Relaxed structures: amorphous Ga69In19Zn12 oxide

A learned potential made each cell by melting and quenching, and DFT then relaxed it at 0 K.

A cell of the glass, with its volume free (Ga28In8O59Zn5), relaxed in r2SCAN+rVV10:
100
Lattice="10.7185 0 0 0 10.7185 0 0 0 10.7185" pbc="T T T"
Zn 9.126 4.693 0.058
In 5.091 2.288 0.265
O 5.449 8.606 0.372
Ga 9.31 1.687 0.48
O 0.497 2.046 0.506
O 0.199 5.103 0.563
O 4.551 0.351 0.701
In 3.949 6.646 0.94
O 8.105 7.672 0.93
O 0.109 8.08 0.853
O 8.828 0.042 1.044
O 2.812 4.908 1.219
O 8.669 3.248 1.335
O 1.898 10.32 1.605
Ga 6.517 8.079 1.792
Ga 3.384 0.549 2.124
O 5.155 3.224 2.137
Ga 0.926 5.612 2.142
Ga 9.493 7.594 2.127
O 2.708 2.243 2.449
O 5.499 6.631 2.366
Ga 1.16 8.814 2.361
Zn 0.798 2.382 2.545
O 2.055 7.086 2.512
Ga 3.491 3.926 2.6
O 9.924 6.042 2.943
Zn 8.404 10.687 2.945
O 6.847 9.276 3.112
Ga 8.608 2.976 3.177
O 10.075 8.954 3.235
O 9.976 1.712 3.385
O 7.248 1.729 3.46
O 1.034 4.273 3.485
O 4.2 0.075 3.691
Ga 5.762 2.663 3.867
O 3.518 5.011 4.138
O 1.783 9.118 4.156
Ga 5.405 9.492 4.233
O 6.39 4.317 4.452
In 5.393 6.128 4.511
O 9.011 4.104 4.593
O 4.429 7.97 4.573
Ga 10.441 5.324 4.724
In 2.445 7.122 4.665
O 1.396 1.757 4.929
O 8.962 10.63 4.874
In 2.539 0.075 5.09
Ga 10.435 8.829 5.125
Ga 10.298 1.204 5.236
O 4.448 2.457 5.169
O 0.403 7.064 5.208
In 2.31 3.569 5.307
O 6.206 9.871 5.839
Ga 7.678 4.522 5.864
O 6.83 6.307 6.072
O 0.517 10.236 6.15
O 0.822 4.739 6.203
Ga 7.988 10.156 6.325
O 8.96 8.554 6.379
O 3.487 6.471 6.483
O 9.462 1.966 6.684
O 3.604 10.159 6.676
O 9.11 5.557 6.775
Ga 5.068 3 6.867
O 6.998 3.046 6.867
Ga 8.135 7.097 7.134
Zn 3.632 8.266 7.16
O 3.102 3.403 7.263
Ga 5.346 10.501 7.389
O 5.224 4.647 7.834
Ga 3.452 5.196 7.819
Ga 10.675 5.408 7.761
O 7.23 0.221 7.861
O 1.324 1.334 7.908
O 1.871 8.403 7.937
O 4.818 1.473 7.997
Ga 1.159 10.106 7.952
Ga 10.478 2.27 8.135
Ga 7.584 1.993 8.298
Ga 3.03 1.691 8.543
O 4.946 9.011 8.6
O 7.71 8.018 8.734
O 0.2 3.907 8.8
O 10.545 6.898 8.927
O 2.371 5.659 9.206
Ga 6.389 4.742 9.277
O 9.089 1.949 9.356
O 8.088 5.276 9.362
Ga 1.57 7.359 9.431
O 10.63 10.037 9.353
O 2.682 10.701 9.436
Ga 6.089 7.789 9.529
O 6.533 2.894 9.716
O 3.308 2.798 10.009
O 5.354 6.151 10.024
In 9.392 8.513 10.008
Ga 3.949 9.61 10.253
In 1.6 3.901 10.377
O 2.865 8.076 10.606
Zn 1.048 0.216 10.686

A cell of the glass, with its volume free (Ga28In8O59Zn5), relaxed in r2SCAN+rVV10:
100
Lattice="10.5864 0 0 0 10.5864 0 0 0 10.5864" pbc="T T T"
In 2.056 2.332 0.014
O 1.195 6.3 0.14
O 3.442 8.623 0.235
O 7.504 2.224 0.314
O 9.49 4.361 0.503
O 0.39 9.337 0.492
O 2.699 4.345 0.713
Ga 9.38 8.509 0.658
O 8.677 6.816 0.766
O 3.589 1.391 1.036
Ga 9.497 2.491 0.969
Ga 6.441 6.818 0.968
In 7.308 0.08 1.122
O 4.629 6.194 1.241
Zn 6.816 3.77 1.288
O 0.747 2.452 1.632
Ga 1.482 5.473 1.813
Ga 3.884 7.837 1.916
O 5.744 8.396 1.937
O 9.015 1.028 2.062
Ga 8.983 5.363 2.063
O 8.403 9.064 2.112
Ga 4.026 4.678 2.159
O 5.265 3.344 2.312
O 7.067 5.675 2.368
Ga 4.6 1.639 2.522
O 5.989 0.446 2.744
O 8.625 3.639 2.826
O 2.554 6.764 2.756
O 10.576 5.765 2.867
O 2.365 4.233 3.213
O 3.546 9.236 3.209
Ga 1.64 2.487 3.266
Ga 5.444 9.416 3.547
O 3.185 1.524 3.729
Ga 9.247 8.688 3.667
Ga 9.221 1.093 3.86
O 0.494 8.354 4.01
O 4.589 5.352 4.096
Ga 6.792 6.349 4.05
O 8.598 7.019 4.178
O 0.356 1.66 4.374
Ga 2.909 6.046 4.469
O 5.939 7.858 4.54
Ga 2.184 9.052 4.464
Ga 8.42 3.758 4.645
Ga 10.414 6.367 4.663
O 8.762 10.087 4.746
O 8.208 2.015 5.119
O 5.364 2.251 5.161
O 6.955 4.821 5.164
Ga 5.237 4.055 5.278
O 5.242 10.223 5.321
Ga 3.812 1.11 5.469
O 9.579 4.868 5.546
O 1.448 5.535 5.485
O 2.944 7.672 5.556
O 2.236 10.472 5.771
In 6.761 0.889 6.176
Ga 0.824 1.312 6.192
O 2.316 2.618 6.242
O 10.064 7.466 6.317
In 5.516 8.321 6.475
Zn 9.308 9.298 6.494
Ga 1.201 4.097 6.85
O 4.449 4.34 6.909
In 8.491 6.031 6.928
O 10.48 2.788 7.026
In 1.459 7.265 7.08
O 10.352 0.142 7.24
O 7.373 9.327 7.185
O 4.253 1.075 7.343
O 6.461 6.562 7.286
Ga 3.767 2.802 7.802
Zn 2.879 10.172 7.794
O 7.543 1.691 7.959
O 4.286 8.838 7.991
O 1.103 5.5 8.085
Ga 9.152 2.638 8.285
O 8.457 4.382 8.333
O 1.471 8.759 8.457
In 5.65 5.068 8.574
O 2.332 3.437 8.823
O 8.797 7.075 8.757
Ga 7.571 8.512 8.862
O 3.827 6.128 9.019
O 5.138 3.085 9.155
In 0.149 10.483 9.297
O 2.213 0.564 9.417
Ga 6.386 1.779 9.435
Ga 4.429 7.8 9.469
Ga 2.286 5.213 9.588
O 10.074 1.901 9.78
Ga 8.637 5.515 9.857
O 6.215 7.805 9.916
O 8.545 9.661 9.978
O 5.846 0.153 10.12
Zn 1.602 8.094 10.304
O 6.795 5.205 10.382
Zn 3.929 10.535 10.454

A cell of the glass, with its volume free (Ga29In7O59Zn5), relaxed in r2SCAN+rVV10:
100
Lattice="10.7032 0 0 0 10.7032 0 0 0 10.7032" pbc="T T T"
Ga 9.456 4.154 0.011
Ga 6.631 9.104 0.071
Ga 1.081 8.427 0.336
In 2.647 0.266 0.543
Ga 1.721 3.62 0.473
O 8.23 10.061 0.616
O 7.34 7.476 0.659
O 0.601 10.277 0.667
O 3.439 4.419 0.754
O 0.325 4.755 0.93
In 5.171 2.991 1.048
O 8.028 4.44 1.058
Zn 6.607 5.769 1.06
O 4.262 7.241 1.178
O 1.635 1.97 1.309
O 5.803 9.754 1.628
O 1.434 7.6 1.897
O 9.311 1.787 2.026
In 7.609 0.501 2.185
Ga 3.891 5.737 2.26
O 5.46 4.733 2.42
Ga 4.549 8.647 2.446
O 3.139 9.985 2.401
Ga 0.311 1.398 2.478
O 6.6 2.266 2.474
Zn 8.249 3.443 2.714
O 4.085 2.24 2.942
In 0.44 5.702 2.923
O 2.475 5.24 3.268
Ga 1.094 8.76 3.349
Ga 3.987 0.525 3.497
O 0.378 10.478 3.459
O 9.495 4.608 3.572
O 4.463 7.302 3.729
O 10.383 7.535 3.679
Ga 5.423 3.234 3.874
O 8.05 10.371 4.009
O 0.787 2.395 4.083
O 5.201 10.016 4.322
O 7.346 7.538 4.372
O 7.046 3.935 4.559
Ga 6.837 9.248 4.733
O 2.177 8.614 4.824
Ga 9.132 7.5 4.945
Ga 10.247 3.63 4.953
In 9.768 0.207 5.087
O 8.995 2.154 5.07
Ga 2.582 4.842 5.133
O 3.22 0.654 5.202
O 4.395 4.221 5.176
O 0.756 5.032 5.18
Ga 1.781 1.745 5.46
In 6.711 5.714 5.492
Ga 3.864 7.708 5.453
O 5.668 1.917 5.554
Ga 7.423 2.613 5.996
O 9.429 9.039 6.002
Ga 4.883 0.111 6.209
O 8.684 6.228 6.201
O 2.898 6.316 6.279
Ga 2.071 9.694 6.338
O 0.83 0.429 6.372
O 2.418 3.144 6.482
O 5.491 7.034 6.475
O 6.529 9.738 6.62
Ga 4.337 2.95 6.688
O 3.895 9.219 6.695
O 10.161 3.503 7.016
O 7.392 4.163 7.194
O 7.823 1.412 7.418
Ga 9.314 5.115 7.522
O 4.451 1.237 7.685
Ga 1.834 6.762 7.691
Ga 6.109 8.166 7.742
O 1.392 8.577 7.66
In 10.046 8.363 7.873
Zn 1.058 3.488 8.036
O 0.082 6.262 7.993
Ga 7.753 10.362 8.034
O 4.789 4.043 8.073
Zn 9.371 1.992 8.336
O 7.915 8.319 8.402
O 9.573 10.549 8.632
Ga 6.566 4.264 8.895
O 2.915 6.401 9.194
Ga 5.414 1.284 9.26
O 8.563 5.218 9.267
O 2.273 3.62 9.393
O 5.41 8.262 9.42
O 6.511 10.523 9.397
Ga 3.809 4.755 9.516
O 10.271 2.852 9.714
O 6.425 2.699 9.937
Zn 8.546 7.021 10.02
O 5.584 5.344 10.07
Ga 3.868 7.675 10.123
O 10.199 8.21 10.078
O 2.658 9.058 10.277
Ga 9.756 10.139 10.423
O 4.233 1.387 10.682

A cell of the glass, with its volume free (Ga28In8O59Zn5), relaxed in r2SCAN+rVV10:
100
Lattice="10.6798 0 0 0 10.6798 0 0 0 10.6798" pbc="T T T"
Ga 3.655 7.684 0.21
O 5.302 0.789 0.318
Ga 9.186 5.67 0.334
O 1.689 4.742 0.385
In 1.896 0.31 0.607
O 7.83 2.285 0.67
Ga 0.678 7.936 0.878
O 9.832 9.015 1.03
Ga 9.544 1.816 1.242
In 3.677 4.796 1.227
In 6.504 6.901 1.221
O 4.954 3.028 1.382
O 5.262 8.738 1.42
O 10.512 6.38 1.509
O 1.75 9.181 1.748
Zn 6.93 3.657 1.801
O 8.046 5.389 1.828
O 3.157 6.891 1.79
Ga 4.745 1.279 1.989
Ga 0.686 4.682 2.099
O 10.188 3.267 2.2
O 5.48 5.386 2.237
O 2.998 0.894 2.383
O 7.52 8.263 2.646
O 9.297 0.811 2.801
Zn 9.087 9.624 2.78
O 2.358 4.519 2.933
Ga 2.856 8.25 2.952
O 6.031 0.564 3.095
Ga 5.892 9.31 3.218
In 8.839 6.562 3.487
Zn 9.023 2.579 3.726
O 7.115 3.1 3.705
O 3.988 9.354 3.784
O 10.476 5.313 3.906
O 1.718 7.377 4.144
Ga 2.852 0.313 4.192
In 5.723 4.926 4.22
Ga 2.449 5.68 4.343
O 9.604 8.403 4.392
Ga 5.909 1.813 4.538
O 4.589 3.227 4.57
O 1.837 1.847 4.842
O 1.231 10.172 4.808
O 7.395 5.906 4.866
O 4.149 6.158 4.861
O 6.399 9.201 5.024
Ga 0.642 8.478 5.146
O 4.372 0.764 5.263
O 9.879 2.77 5.539
Ga 3.018 3.041 5.53
Ga 10.656 4.505 5.533
Zn 8.239 9.342 5.615
Ga 0.351 0.998 5.673
O 1.852 4.543 5.704
O 9.236 0.317 5.917
Ga 4.989 9.912 6.093
O 6.725 1.966 6.221
Zn 4.156 7.034 6.518
O 3.545 8.854 6.586
O 9.755 5.644 6.745
Ga 8.536 1.89 6.788
In 7.463 5.718 6.899
O 0.761 8.126 6.945
O 8.217 7.84 7.149
O 3.668 2.604 7.225
O 5.613 4.671 7.236
Ga 5.52 2.833 7.354
O 0.71 1.197 7.515
O 6.009 10.168 7.571
O 8.287 3.711 7.706
O 5.799 7.033 7.771
Ga 9.957 7.589 7.864
Ga 6.724 8.611 8.087
O 3.063 6.371 8.217
In 2.398 8.72 8.303
O 1.004 4.155 8.352
Ga 9.886 4.575 8.369
O 8.849 1.323 8.574
In 2.057 2.42 8.552
Ga 4.742 5.598 8.746
Ga 10.444 0.273 8.937
O 9.669 9.196 8.88
O 6.149 2.498 9.05
O 10.395 6.315 9.203
Ga 1.642 5.65 9.403
O 1.44 10.149 9.405
Ga 7.963 2.678 9.529
O 4.013 4.153 9.712
O 3.978 9.08 9.742
O 7.048 9.293 9.819
O 9.197 4.109 10.053
O 2.982 1.729 10.195
Ga 4.715 2.462 10.227
O 1.842 7.471 10.162
O 8.026 6.962 10.346
O 4.986 6.448 10.44
Ga 8.687 8.704 10.351
Ga 5.461 9.791 10.517
O 0.025 1.152 10.676

A cell of the glass, with its volume free (Ga28In8O59Zn5), relaxed in r2SCAN+rVV10:
100
Lattice="10.7786 0 0 0 10.7786 0 0 0 10.7786" pbc="T T T"
Zn 5.14 10.431 0.06
Zn 1.154 3.438 0.251
Ga 10.319 8.728 0.279
O 9.054 5.31 0.35
O 6.946 0.967 0.547
Ga 8.778 3.503 0.457
O 9.477 10.609 0.499
O 1.252 1.595 0.918
O 0.706 7.293 0.891
O 3.748 5.192 1.097
O 6.305 7.124 1.108
O 5.945 3.73 1.166
O 9.092 7.925 1.456
Ga 10.089 6.235 1.578
O 0.696 4.65 1.657
Ga 2.988 9.573 1.722
Ga 8.443 0.702 1.835
In 2.197 6.261 1.883
O 4.505 10.567 1.949
O 8.479 2.646 2.05
In 5.497 5.697 2.231
O 3.377 7.896 2.403
Ga 6.708 2.964 2.63
Ga 0.996 1.155 2.667
O 1.599 10.187 2.821
O 7.495 10.187 2.827
Ga 8.318 8.547 2.976
O 9.971 0.882 3.198
O 9.798 5.75 3.313
Ga 5.651 10.564 3.323
O 5.926 1.628 3.496
O 6.743 4.541 3.599
O 1.709 2.468 3.801
In 0.501 4.231 3.811
O 1.952 5.76 3.901
O 7.418 7.229 3.912
Ga 8.195 5.497 4.112
Ga 3.922 8.002 4.14
O 9.78 8.714 4.181
O 4.72 6.285 4.28
O 5.402 9.069 4.424
Ga 9.292 1.632 4.778
O 9.503 3.484 4.788
In 0.795 9.628 4.791
O 4.19 0.582 5.022
O 2.411 8.258 5.137
Ga 2.863 1.883 5.207
O 4.444 3.203 5.292
O 7.59 1.436 5.379
Ga 5.711 1.747 5.439
Ga 1.573 6.593 5.531
Ga 4.421 4.987 5.618
O 1.597 0.5 5.72
Ga 9.286 7.784 5.712
In 6.336 7.487 5.76
O 0.554 4.998 5.948
O 8.619 6.022 5.873
O 9.883 0.372 6.101
O 0.236 7.808 6.343
Ga 9.533 4.474 6.535
O 7.898 8.699 6.524
Zn 4.408 10.141 6.6
O 5.803 5.583 6.692
O 2.977 5.757 6.711
O 4.773 8.247 6.89
In 7.79 10.755 6.884
O 2.435 2.611 6.957
O 5.807 0.749 7.1
Ga 0.531 1.206 7.073
O 10.417 2.889 7.405
O 7.988 3.769 7.413
In 1.371 4.267 7.751
Ga 3.711 7.138 7.83
O 3.207 10.435 8.077
Ga 6.565 4.721 8.175
O 10.263 5.476 8.305
Zn 0.275 7.421 8.254
O 2.12 7.749 8.53
O 8.681 0.705 8.622
In 3.288 1.656 8.623
Ga 8.908 2.551 8.6
O 1.134 1.19 8.822
O 5.177 3.85 9.118
O 7.208 6.255 9.061
Ga 2.367 9.414 9.321
O 4.52 6.576 9.404
Ga 8.981 6.19 9.486
O 9.644 7.916 9.485
O 2.345 4.063 9.584
O 7.604 3.232 9.836
O 6.373 9.233 9.814
Zn 7.812 10.459 10.03
Ga 3.976 4.907 10.075
Ga 6.093 7.445 10.13
O 4.533 1.438 10.183
O 10.111 2.653 10.225
O 0.793 9.796 10.212
Ga 0.155 0.81 10.37
Ga 5.985 2.515 10.507
O 3.455 9.294 10.755

A cell of the glass, with its volume free (Ga28In8O59Zn5), relaxed in r2SCAN+rVV10:
100
Lattice="10.7431 0 0 0 10.7431 0 0 0 10.7431" pbc="T T T"
O 9.507 7.9 0.036
Zn 7.055 2.231 0.145
In 9.896 2.625 0.316
Ga 4.894 4.283 0.348
O 5.593 8.686 0.294
O 1.558 9.345 0.306
O 3.046 1.46 0.38
Zn 8.12 5.465 0.833
O 7.982 9.824 0.758
O 5.705 1.024 1.018
O 6.655 4.064 1.065
O 0.462 1.136 1.172
Ga 4.718 7.253 1.211
O 0.48 4.004 1.288
In 2.257 3.002 1.526
Ga 6.269 10.119 1.494
O 7.714 7.246 1.668
O 8.508 2.044 1.784
Ga 9.182 8.575 1.759
O 3.918 4.114 1.927
Ga 1.797 8.896 2.073
O 3.345 7.963 2.276
Ga 7.512 3.258 2.649
O 8.493 4.895 2.71
O 0.087 8.616 2.708
O 5.333 6.347 2.772
Ga 0.583 0.883 3.001
O 5.813 9.567 3.163
O 2.033 10.44 3.209
O 1.523 2.402 3.517
Ga 4.817 4.534 3.523
O 5.98 3.029 3.615
O 8.526 8.757 3.55
In 7.365 6.721 3.714
Ga 9.738 4.622 4.016
In 4.528 7.984 4.136
O 10.138 0.266 4.256
Ga 10.114 9.043 4.541
O 8.727 3.092 4.601
Ga 7.148 9.543 4.6
O 0.636 4.883 4.699
Ga 2.893 0.138 4.808
O 7.164 0.647 4.87
O 3.478 4.212 4.877
Ga 1.806 3.443 5.044
O 5.814 5.308 5.037
O 3.976 1.504 5.123
Ga 5.727 1.86 5.055
O 8.871 5.949 5.071
Ga 8.876 1.314 5.186
O 6.391 7.958 5.163
O 3.684 9.369 5.421
O 0.585 8.042 5.543
O 3.279 6.915 5.552
In 7.538 4.439 6.029
O 8.756 9.387 5.952
Ga 4.198 5.453 6.092
Ga 2.312 8.41 6.3
In 0.127 6.093 6.422
O 1.756 10.637 6.389
O 6.355 2.788 6.536
O 1.153 2.812 6.656
O 9.444 1.382 6.921
O 9.42 4.456 7.281
Zn 0.005 0.013 7.364
O 1.803 5.3 7.527
Ga 10.233 2.859 7.649
O 7.204 5.757 7.555
Ga 8.625 8.57 7.567
Ga 2.69 0.592 7.876
Zn 5.163 3.122 7.947
O 4.555 5.103 7.876
O 3.414 2.275 7.997
O 9.717 7.077 7.982
O 1.889 8.161 8.065
Ga 2.096 3.558 8.318
O 4.652 7.737 8.424
O 9.665 9.751 8.624
Ga 8.697 5.62 8.707
Ga 5.862 6.361 8.651
O 7.184 8.599 8.727
O 1.138 0.603 8.909
In 2.934 6.452 8.98
Ga 5.336 9.346 9.056
O 3.755 10.461 9.143
O 6.204 0.255 9.204
O 0.414 3.209 9.224
Zn 8.172 0.092 9.468
In 0.346 8.327 9.526
O 8.552 1.973 9.658
O 5.303 2.929 9.87
O 7.243 6.288 9.945
O 2.583 4.3 10.037
Ga 4.678 1.127 10.169
O 9.492 4.916 10.252
O 1.323 6.648 10.321
Ga 0.708 4.937 10.424
O 4.61 6.054 10.54
Ga 1.657 0.367 10.639
Ga 7.587 8.062 10.56
